Relaxed structures: Pnma SrCaSi(100) on Cmc21 Al4CO4(110)

1 cell of SrCaSi(100) on 1 of Al4CO4(110), with [010] along [1-10]; the film is strained by +4.4% and −0.4% in the plane and −1.1% along its normal. The learned potential PET-MAD placed the film on the substrate, for up to three pairs of terminations. DFT then relaxed up to 6 Å on each side of the interface, with the rest of the substrate held and the rest of the film rigid, and the same atoms of each slab alone.

The interface (32 Al, 8 C, 12 Ca, 32 O, 12 Si and 12 Sr atoms), relaxed in r2SCAN+rVV10:
108
Lattice="5.126 0 0 0 9.0732 0 0 0 56" pbc="T T F"
O 0.474 2.805 6.639
Al 4.39 1.924 7.463
Al 1.533 3.632 7.663
O 4.766 0.342 7.926
C 3.118 2.967 8.451
O 0.58 4.894 8.494
O 3.067 6.008 8.594
Al 1.474 6.336 9.04
Al 3.996 4.625 9.068
Al 4.904 9.049 9.602
Al 2.468 1.869 9.892
O 3.256 0.305 10.277
O 0.736 1.397 10.299
C 0.732 7.489 10.307
O 4.222 4.814 10.861
Al 2.175 8.342 11.277
Al 4.776 6.43 11.45
O 2.462 2.725 11.467
Al 0.98 1.893 12.05
O 3.298 7.243 12.043
Al 3.605 3.798 12.234
O 1.604 0.299 12.66
C 5.036 2.943 13.211
O 5.043 5.942 13.215
O 2.533 4.835 13.286
Al 3.314 6.432 13.631
Al 0.853 4.527 13.847
Al 1.713 9.064 14.427
Al 4.379 1.895 14.643
O 0.034 0.299 14.989
O 2.65 1.405 15.059
C 2.657 7.48 15.063
O 0.963 4.835 15.615
Al 4.091 8.337 16.03
O 4.395 2.708 16.236
Al 1.576 6.432 16.209
Al 2.912 1.895 16.817
O 0.093 7.245 16.791
Al 0.397 3.8 16.996
O 3.525 0.299 17.412
C 1.831 2.943 17.963
O 4.454 4.835 18.038
O 1.838 5.942 17.968
Al 0.11 6.432 18.384
Al 2.775 4.527 18.599
Al 3.635 9.064 19.18
Al 1.174 1.895 19.395
O 1.955 0.299 19.741
O 4.572 1.405 19.811
C 4.578 7.48 19.816
O 2.878 4.856 20.368
Al 0.888 8.322 20.78
O 1.2 2.707 20.997
Al 3.485 6.455 20.982
Al 4.853 1.883 21.577
O 2.026 7.289 21.611
Al 2.311 3.832 21.749
O 0.276 0.258 22.141
C 3.756 2.953 22.717
O 3.771 5.962 22.723
O 1.27 4.886 22.776
Al 2.066 6.473 23.23
Al 4.712 4.555 23.329
Al 3.01 1.719 23.924
Al 0.486 9.034 23.914
O 1.351 1.488 24.305
O 3.922 0.308 24.458
C 1.409 7.497 24.735
O 4.864 4.732 25.05
Al 2.942 8.364 25.656
Al 0.277 6.204 25.848
Sr 0.531 2.813 26.195
O 4.1 7.285 26.336
Ca 0.395 8.489 27.543
Si 2.963 1.143 27.693
Si 0.788 5.542 28.298
Ca 3.269 4.098 28.623
Sr 3.103 7.52 29.723
Sr 0.701 1.985 30.15
Ca 0.642 5.444 31.157
Si 3.227 3.822 31.774
Si 0.663 8.358 32.03
Ca 3.224 0.862 32.706
Sr 3.226 6.357 33.74
Sr 0.665 3.065 34.052
Ca 0.663 8.556 35.086
Si 3.225 1.062 35.76
Si 0.663 5.599 36.02
Ca 3.227 4.022 36.695
Sr 3.226 7.6 37.73
Sr 0.66 1.818 38.039
Ca 0.663 5.401 39.075
Si 3.227 3.822 39.751
Si 0.663 8.358 40.008
Ca 3.224 0.862 40.683
Sr 3.226 6.357 41.718
Sr 0.665 3.065 42.03
Ca 0.663 8.556 43.064
Si 3.225 1.062 43.738
Si 0.663 5.599 43.998
Ca 3.228 4.007 44.603
Sr 3.23 7.576 45.707
Sr 0.662 1.809 46.05
Ca 0.666 5.28 47.03
Si 3.229 3.867 47.575
Si 0.661 8.281 48.151
Ca 3.219 1.161 48.687
Sr 3.221 6.476 49.389

The strained slab of Pnma SrCaSi(100) alone (12 Ca, 12 Si and 12 Sr atoms), relaxed in r2SCAN+rVV10:
36
Lattice="5.126 0 0 0 9.0732 0 0 0 38.4" pbc="T T F"
Sr 0.64 2.946 7.671
Ca 0.64 8.275 8.342
Si 3.203 1.165 8.914
Si 0.64 5.567 9.494
Ca 3.203 4.155 10.017
Sr 3.204 7.632 10.996
Sr 0.64 1.872 11.382
Ca 0.64 5.444 12.456
Si 3.204 3.834 13.086
Si 0.64 8.37 13.342
Ca 3.201 0.874 14.018
Sr 3.203 6.369 15.052
Sr 0.642 3.078 15.365
Ca 0.64 8.569 16.398
Si 3.202 1.075 17.072
Si 0.64 5.611 17.332
Ca 3.204 4.034 18.007
Sr 3.203 7.612 19.042
Sr 0.637 1.831 19.351
Ca 0.64 5.413 20.387
Si 3.204 3.834 21.064
Si 0.64 8.37 21.32
Ca 3.201 0.874 21.996
Sr 3.203 6.369 23.03
Sr 0.642 3.078 23.342
Ca 0.64 8.569 24.376
Si 3.202 1.075 25.05
Si 0.64 5.611 25.31
Ca 3.205 4.019 25.915
Sr 3.206 7.589 27.019
Sr 0.639 1.821 27.362
Ca 0.643 5.293 28.342
Si 3.205 3.879 28.887
Si 0.638 8.294 29.463
Ca 3.196 1.173 29.999
Sr 3.198 6.489 30.702
